Relaxed structures from a DFT study of the reaction O-GaMe2* + H2O → O-GaMe(OH)* + CH4 (co-reactant's ligand exchange; following O-H* + GaMe3 → O-GaMe2* + CH4; the grafted Ga is bonded to one O and one OH of the surface) on α-cristobalite SiO2(101) with 4.9 single silanols per nm²

They can include metastable forms and reference structures, such as a clean host or a free molecule. Learned potentials proposed many of the starting structures, and made any amorphous part.

A slab (CGaH19O65Si32), relaxed in r2SCAN+rVV10 with the first 40 atoms held:
118
Lattice="12.8567 0 0 -2.0524 12.6918 0 0 0 25" pbc="T T F"
H 7.08 2.814 6
H 3.353 5.987 6
H -0.375 9.16 6
H 8.755 12.333 6
H 1.73 0.184 6.474
H 10.859 3.357 6.474
H 7.132 6.53 6.474
H 3.405 9.703 6.474
O 5.86 1.102 7.332
O 2.133 4.275 7.332
O 11.262 7.448 7.332
O 7.535 10.621 7.332
Si 6.589 2.542 7.355
Si 2.862 5.715 7.355
Si -0.866 8.888 7.355
Si 8.264 12.061 7.355
Si 2.254 0.294 7.843
O 9.266 0.518 7.774
Si 11.383 3.467 7.843
O 5.539 3.691 7.774
Si 7.656 6.64 7.843
O 1.812 6.864 7.774
Si 3.929 9.813 7.843
O 10.942 10.037 7.774
O 0 2.816 7.898
O 9.129 5.989 7.898
O 5.402 9.162 7.898
O 1.675 12.335 7.898
Si 5.232 0.017 8.345
O 2.383 1.84 8.29
Si 1.505 3.19 8.345
O 11.512 5.013 8.29
Si 10.634 6.363 8.345
O 7.785 8.186 8.29
Si 6.907 9.536 8.345
O 4.058 11.358 8.29
O 7.806 2.577 8.414
O 4.078 5.75 8.414
O 0.351 8.923 8.414
O 9.48 12.096 8.414
Si 9.106 1.719 8.856
O 10.407 2.675 8.865
Si 5.378 4.894 8.856
O 6.681 5.849 8.863
Si 1.65 8.065 8.852
O 2.954 9.019 8.863
Si 10.78 11.237 8.854
O -0.776 12.194 8.863
O 5.218 0.663 9.825
O 1.519 3.835 9.82
O 10.651 7.004 9.824
O 6.947 10.185 9.819
O 1.458 7.478 10.344
O 10.581 10.654 10.347
O 8.928 1.149 10.364
O 5.194 4.345 10.364
O 0.059 2.182 11.249
O 9.194 5.344 11.244
O 5.456 8.525 11.204
Si 6.258 9.93 11.244
Si 4.533 0.444 11.272
Si 0.844 3.601 11.261
Si 9.976 6.764 11.263
O 1.696 11.724 11.263
O 3.564 1.677 11.635
O -0.179 4.814 11.577
O 8.952 7.97 11.59
O 5.235 11.142 11.56
Si 9.395 1.362 11.903
Si 5.648 4.563 11.906
Si 1.918 7.719 11.879
Si 11.063 10.864 11.882
O 3.393 7.112 12.142
O -0.332 10.242 12.126
O 10.865 0.772 12.184
O 7.119 3.956 12.169
O 2.047 9.284 12.225
O -1.683 12.433 12.24
O 9.475 2.925 12.29
O 5.774 6.133 12.286
O 5.74 0.451 12.365
Si 12.426 1.132 12.392
O 1.995 3.645 12.389
Si 8.669 4.319 12.393
O 11.129 6.79 12.396
Si 4.934 7.506 12.361
O 7.396 9.951 12.392
Si 1.209 10.664 12.41
Si -0.399 5.928 12.734
Si 8.728 9.092 12.74
Si 4.999 12.282 12.672
O 8.335 0.547 12.836
Si 3.316 2.795 12.796
O 0.867 6.931 12.827
O 9.991 10.092 12.827
O 4.591 3.798 12.851
O 8.916 5.013 13.849
O 5.165 8.259 13.801
O 1.47 11.293 13.845
O -0.16 1.796 13.853
O -0.742 5.196 14.15
H 4.967 10.553 14.13
O 4.632 11.465 14.088
H 0.759 1.767 14.163
O 2.949 2.142 14.218
H 9.829 4.978 14.169
H 6.064 8.181 14.153
O 8.372 8.364 14.155
H -0.333 4.34 14.318
H 8.73 7.481 14.299
H 3.611 1.571 14.695
Ga 2.737 11.503 15.115
O 4.705 0.601 15.413
H 3.302 9.171 15.869
H 5.216 0.938 16.151
C 3.115 10.108 16.396
H 3.99 10.352 16.999
H 2.264 9.963 17.06

A slab (CGaH19O65Si32), relaxed in r2SCAN+rVV10 with the first 40 atoms held:
118
Lattice="12.8567 0 0 -2.0524 12.6918 0 0 0 25" pbc="T T F"
H 7.08 2.814 6
H 3.353 5.987 6
H -0.375 9.16 6
H 8.755 12.333 6
H 1.73 0.184 6.474
H 10.859 3.357 6.474
H 7.132 6.53 6.474
H 3.405 9.703 6.474
O 5.86 1.102 7.332
O 2.133 4.275 7.332
O 11.262 7.448 7.332
O 7.535 10.621 7.332
Si 6.589 2.542 7.355
Si 2.862 5.715 7.355
Si -0.866 8.888 7.355
Si 8.264 12.061 7.355
Si 2.254 0.294 7.843
O 9.266 0.518 7.774
Si 11.383 3.467 7.843
O 5.539 3.691 7.774
Si 7.656 6.64 7.843
O 1.812 6.864 7.774
Si 3.929 9.813 7.843
O 10.942 10.037 7.774
O 0 2.816 7.898
O 9.129 5.989 7.898
O 5.402 9.162 7.898
O 1.675 12.335 7.898
Si 5.232 0.017 8.345
O 2.383 1.84 8.29
Si 1.505 3.19 8.345
O 11.512 5.013 8.29
Si 10.634 6.363 8.345
O 7.785 8.186 8.29
Si 6.907 9.536 8.345
O 4.058 11.358 8.29
O 7.806 2.577 8.414
O 4.078 5.75 8.414
O 0.351 8.923 8.414
O 9.48 12.096 8.414
Si 1.646 8.065 8.849
Si 9.105 1.719 8.854
O 10.408 2.673 8.865
Si 5.376 4.895 8.862
O 6.683 5.843 8.863
O 2.954 9.015 8.866
Si 10.781 11.239 8.851
O -0.775 12.196 8.862
O 5.275 0.648 9.829
O 1.535 3.829 9.825
O 10.628 6.993 9.831
O 6.968 10.156 9.829
O 1.401 7.491 10.338
O 10.598 10.671 10.349
O 8.91 1.141 10.354
O 5.169 4.371 10.379
O 0.044 2.181 11.218
O 5.522 8.444 11.212
O 1.741 11.661 11.202
Si 4.58 0.378 11.254
Si 0.856 3.582 11.261
O 9.207 5.336 11.294
Si 9.982 6.761 11.291
Si 6.297 9.862 11.258
O 5.251 11.072 11.547
O 3.583 1.596 11.593
O -0.144 4.8 11.602
O 8.972 7.971 11.646
Si 9.383 1.342 11.89
Si 5.627 4.553 11.927
Si 1.905 7.694 11.86
Si 11.081 10.894 11.88
O 3.374 7.056 12.028
O 10.859 0.749 12.139
O 7.1 3.937 12.138
O -0.314 10.267 12.129
O -1.652 12.466 12.242
O 9.452 2.898 12.294
O 2.045 9.251 12.256
O 5.744 0.358 12.397
Si 12.406 1.137 12.363
O 2.008 3.562 12.397
Si 8.645 4.297 12.412
O 5.719 6.1 12.39
O 11.165 6.781 12.392
Si 4.89 7.491 12.376
O 7.415 9.908 12.422
Si 1.236 10.651 12.384
Si 3.334 2.705 12.749
Si 5.031 12.203 12.666
O 8.341 0.499 12.821
Si -0.383 5.912 12.757
Si 8.783 9.106 12.798
O 10.012 10.15 12.828
O 4.587 3.718 12.85
O 0.886 6.917 12.851
O -0.229 1.833 13.822
O 5.037 8.316 13.76
O 1.536 11.361 13.792
O 8.809 4.944 13.89
H 5.146 10.479 14.098
O 4.717 11.357 14.08
H 3.257 1.003 14.193
H 0.672 1.788 14.17
O 3.011 1.936 14.151
H 9.706 5.092 14.214
O -0.706 5.183 14.174
H -0.425 4.267 14.278
H 4.258 8.54 14.343
O 8.695 8.468 14.277
H 8.109 7.719 14.416
Ga 2.855 11.124 15.049
H 2.334 8.82 15.231
O 3.152 9.326 15.256
H 5.2 0.758 15.971
C 2.939 12.478 16.419
H 1.993 12.544 16.956
H 3.731 12.247 17.13

A slab (CGaH19O65Si32), relaxed in r2SCAN+rVV10 with the first 40 atoms held:
118
Lattice="12.8567 0 0 -2.0524 12.6918 0 0 0 25" pbc="T T F"
H 7.08 2.814 6
H 3.353 5.987 6
H -0.375 9.16 6
H 8.755 12.333 6
H 1.73 0.184 6.474
H 10.859 3.357 6.474
H 7.132 6.53 6.474
H 3.405 9.703 6.474
O 5.86 1.102 7.332
O 2.133 4.275 7.332
O 11.262 7.448 7.332
O 7.535 10.621 7.332
Si 6.589 2.542 7.355
Si 2.862 5.715 7.355
Si -0.866 8.888 7.355
Si 8.264 12.061 7.355
Si 2.254 0.294 7.843
O 9.266 0.518 7.774
Si 11.383 3.467 7.843
O 5.539 3.691 7.774
Si 7.656 6.64 7.843
O 1.812 6.864 7.774
Si 3.929 9.813 7.843
O 10.942 10.037 7.774
O 0 2.816 7.898
O 9.129 5.989 7.898
O 5.402 9.162 7.898
O 1.675 12.335 7.898
Si 5.232 0.017 8.345
O 2.383 1.84 8.29
Si 1.505 3.19 8.345
O 11.512 5.013 8.29
Si 10.634 6.363 8.345
O 7.785 8.186 8.29
Si 6.907 9.536 8.345
O 4.058 11.358 8.29
O 7.806 2.577 8.414
O 4.078 5.75 8.414
O 0.351 8.923 8.414
O 9.48 12.096 8.414
Si 9.105 1.719 8.853
O 10.408 2.672 8.865
Si 5.376 4.894 8.861
O 6.683 5.844 8.864
Si 1.646 8.065 8.851
O 2.954 9.014 8.865
Si 10.782 11.239 8.851
O -0.775 12.197 8.861
O 5.273 0.655 9.825
O 1.534 3.829 9.825
O 10.631 6.993 9.831
O 6.957 10.154 9.832
O 1.4 7.494 10.339
O 8.91 1.142 10.354
O 5.171 4.362 10.375
O 10.608 10.67 10.351
Si 4.576 0.38 11.247
O 0.045 2.176 11.218
O 5.519 8.444 11.224
O 1.748 11.658 11.194
Si 0.852 3.581 11.26
O 9.199 5.334 11.283
Si 9.978 6.758 11.285
Si 6.295 9.861 11.268
O 3.569 1.592 11.583
O -0.152 4.794 11.6
O 8.967 7.968 11.636
O 5.251 11.07 11.573
Si 9.384 1.345 11.89
Si 5.626 4.543 11.923
Si 1.904 7.691 11.864
Si 11.09 10.891 11.882
O 3.371 7.043 12.021
O 10.858 0.747 12.141
O 7.101 3.928 12.139
O -0.303 10.273 12.141
O -1.652 12.463 12.246
O 9.458 2.902 12.293
O 2.057 9.25 12.251
O 5.744 0.378 12.385
Si 12.406 1.134 12.363
O 2.004 3.561 12.398
Si 8.645 4.296 12.406
O 5.72 6.09 12.382
O 11.154 6.776 12.392
Si 4.885 7.478 12.376
O 7.422 9.908 12.424
Si 1.251 10.648 12.383
Si 3.329 2.699 12.743
Si 5.024 12.22 12.67
O 8.34 0.509 12.823
O 4.585 3.709 12.845
Si -0.389 5.91 12.755
O 0.878 6.911 12.843
Si 8.788 9.1 12.792
O 10.019 10.143 12.825
O -0.23 1.83 13.823
O 5.032 8.281 13.771
O 1.571 11.378 13.778
O 8.816 4.953 13.881
O 3.013 1.923 14.143
O 4.689 11.414 14.102
H 3.242 0.984 14.164
H 0.674 1.791 14.164
H 9.718 5.088 14.198
O -0.721 5.175 14.168
H 5.141 10.554 14.18
H -0.428 4.263 14.272
O 8.702 8.449 14.267
H 4.253 8.519 14.339
H 8.175 7.654 14.378
Ga 2.834 11.144 15.076
O 3.175 9.354 15.257
H 5.045 0.762 16.065
H 3.084 9.02 16.152
C 2.835 12.461 16.488
H 1.88 12.463 17.014
H 3.632 12.261 17.204

A slab (CGaH19O65Si32), relaxed in r2SCAN+rVV10 with the first 40 atoms held:
118
Lattice="12.8567 0 0 -2.0524 12.6918 0 0 0 25" pbc="T T F"
H 7.08 2.814 6
H 3.353 5.987 6
H -0.375 9.16 6
H 8.755 12.333 6
H 1.73 0.184 6.474
H 10.859 3.357 6.474
H 7.132 6.53 6.474
H 3.405 9.703 6.474
O 5.86 1.102 7.332
O 2.133 4.275 7.332
O 11.262 7.448 7.332
O 7.535 10.621 7.332
Si 6.589 2.542 7.355
Si 2.862 5.715 7.355
Si -0.866 8.888 7.355
Si 8.264 12.061 7.355
Si 2.254 0.294 7.843
O 9.266 0.518 7.774
Si 11.383 3.467 7.843
O 5.539 3.691 7.774
Si 7.656 6.64 7.843
O 1.812 6.864 7.774
Si 3.929 9.813 7.843
O 10.942 10.037 7.774
O 0 2.816 7.898
O 9.129 5.989 7.898
O 5.402 9.162 7.898
O 1.675 12.335 7.898
Si 5.232 0.017 8.345
O 2.383 1.84 8.29
Si 1.505 3.19 8.345
O 11.512 5.013 8.29
Si 10.634 6.363 8.345
O 7.785 8.186 8.29
Si 6.907 9.536 8.345
O 4.058 11.358 8.29
O 7.806 2.577 8.414
O 4.078 5.75 8.414
O 0.351 8.923 8.414
O 9.48 12.096 8.414
Si 9.107 1.719 8.854
O 10.406 2.677 8.865
Si 5.378 4.893 8.856
O 6.68 5.848 8.863
Si 1.65 8.064 8.852
O 2.953 9.02 8.862
Si 10.78 11.236 8.853
O -0.777 12.195 8.863
O 5.22 0.667 9.823
O 1.516 3.836 9.82
O 10.646 7.004 9.826
O 6.944 10.185 9.819
O 1.463 7.478 10.344
O 10.584 10.649 10.344
O 8.932 1.142 10.359
O 5.196 4.338 10.362
O 5.457 8.533 11.217
Si 6.257 9.938 11.247
Si 4.534 0.452 11.269
O 0.049 2.201 11.259
Si 0.843 3.615 11.265
O 9.185 5.36 11.259
Si 9.974 6.776 11.268
O 1.697 11.733 11.261
O 3.563 1.685 11.632
O -0.172 4.834 11.581
O 8.958 7.99 11.595
O 5.236 11.152 11.563
Si 9.403 1.364 11.895
Si 5.654 4.559 11.902
Si 1.927 7.725 11.877
Si 11.072 10.871 11.874
O 3.398 7.112 12.146
O -0.325 10.244 12.124
O 10.869 0.768 12.183
O 7.123 3.947 12.166
O 2.059 9.292 12.214
O -1.668 12.444 12.215
O 9.489 2.929 12.264
O 5.783 6.131 12.272
O 5.738 0.461 12.365
Si 12.43 1.133 12.391
O 1.997 3.654 12.391
Si 8.672 4.315 12.394
O 11.129 6.803 12.401
Si 4.941 7.502 12.365
O 7.397 9.966 12.394
Si 1.216 10.668 12.405
Si -0.394 5.948 12.737
Si 8.733 9.115 12.741
Si 5.001 12.297 12.672
O 8.337 0.562 12.834
Si 3.317 2.801 12.795
O 0.872 6.95 12.831
O 9.999 10.113 12.828
O 4.595 3.8 12.853
O 5.177 8.233 13.813
O 1.474 11.292 13.842
O -0.156 1.772 13.862
O 8.918 4.978 13.862
O 4.637 11.493 14.095
H 0.766 1.751 14.165
O 2.949 2.146 14.215
H 9.83 4.94 14.182
O -0.737 5.226 14.158
H 6.077 8.153 14.161
O 8.374 8.402 14.163
H 5.003 10.597 14.164
H -0.268 4.412 14.371
H 8.812 7.571 14.369
H 3.605 1.571 14.694
Ga 2.738 11.504 15.115
O 4.688 0.598 15.426
H 3.435 9.201 15.85
H 5.205 0.936 16.159
C 3.129 10.102 16.385
H 2.241 9.866 16.97
H 3.927 10.396 17.066

A slab (CGaH19O65Si32), relaxed in r2SCAN+rVV10 with the first 40 atoms held:
118
Lattice="12.8567 0 0 -2.0524 12.6918 0 0 0 25" pbc="T T F"
H 7.08 2.814 6
H 3.353 5.987 6
H -0.375 9.16 6
H 8.755 12.333 6
H 1.73 0.184 6.474
H 10.859 3.357 6.474
H 7.132 6.53 6.474
H 3.405 9.703 6.474
O 5.86 1.102 7.332
O 2.133 4.275 7.332
O 11.262 7.448 7.332
O 7.535 10.621 7.332
Si 6.589 2.542 7.355
Si 2.862 5.715 7.355
Si -0.866 8.888 7.355
Si 8.264 12.061 7.355
Si 2.254 0.294 7.843
O 9.266 0.518 7.774
Si 11.383 3.467 7.843
O 5.539 3.691 7.774
Si 7.656 6.64 7.843
O 1.812 6.864 7.774
Si 3.929 9.813 7.843
O 10.942 10.037 7.774
O 0 2.816 7.898
O 9.129 5.989 7.898
O 5.402 9.162 7.898
O 1.675 12.335 7.898
Si 5.232 0.017 8.345
O 2.383 1.84 8.29
Si 1.505 3.19 8.345
O 11.512 5.013 8.29
Si 10.634 6.363 8.345
O 7.785 8.186 8.29
Si 6.907 9.536 8.345
O 4.058 11.358 8.29
O 7.806 2.577 8.414
O 4.078 5.75 8.414
O 0.351 8.923 8.414
O 9.48 12.096 8.414
Si 9.109 1.721 8.85
Si 5.378 4.89 8.85
O 10.409 2.679 8.861
O 6.677 5.849 8.864
Si 1.652 8.068 8.852
O 2.954 9.02 8.867
Si 10.772 11.238 8.85
O -0.772 12.183 8.867
O 5.265 0.62 9.842
O 1.546 3.835 9.821
O 10.687 7.012 9.818
O 6.89 10.165 9.834
O 8.945 1.156 10.349
O 5.187 4.286 10.335
O 10.498 10.675 10.339
O 1.472 7.512 10.364
O 0.183 2.078 11.211
O 9.208 5.338 11.184
Si 4.651 0.375 11.313
Si 0.901 3.527 11.261
Si 10.011 6.74 11.251
Si 6.282 9.964 11.316
O 1.818 11.642 11.315
O 5.487 8.546 11.352
O 3.61 1.574 11.635
O -0.172 4.684 11.609
O 8.997 7.941 11.596
O 5.295 11.174 11.702
Si 11.058 10.82 11.848
Si 9.45 1.386 11.871
Si 5.693 4.493 11.859
Si 1.93 7.639 11.906
O -0.32 10.184 11.896
O 10.919 0.757 12.1
O 7.171 3.889 12.083
O 9.594 2.958 12.23
O 5.807 6.066 12.201
O 3.42 7.077 12.155
Si 8.708 4.3 12.33
O -1.647 12.365 12.296
O 5.799 0.421 12.44
Si 12.47 1.079 12.363
O 2.065 3.581 12.383
O 11.171 6.714 12.382
Si 4.975 7.429 12.404
O 1.971 9.18 12.432
O 7.498 9.962 12.381
Si 1.159 10.619 12.377
Si -0.389 5.817 12.744
O 8.397 0.665 12.836
Si 3.384 2.72 12.757
O 4.656 3.718 12.83
O 0.904 6.789 12.824
Si 8.775 9.054 12.752
O 10.081 10.008 12.852
Si 5.107 12.315 12.861
O -0.159 1.8 13.811
O 8.899 5.019 13.785
O 5.175 7.958 13.936
O 1.249 11.148 13.89
H 0.74 1.745 14.163
O 3.024 2.04 14.192
H 9.779 4.934 14.175
O -0.728 5.112 14.172
H 8.689 7.387 14.241
H 6.088 8.125 14.213
O 8.407 8.305 14.151
H -0.431 4.201 14.287
O 5.048 11.745 14.345
H 3.509 1.248 14.443
H 4.41 11.05 14.646
H -0.452 8.494 14.949
Ga 1.746 9.684 14.889
H 4.016 9.039 15.001
O 3.495 9.829 15.219
C 0.411 8.503 15.616
H 0.798 7.491 15.724
H 0.095 8.871 16.592
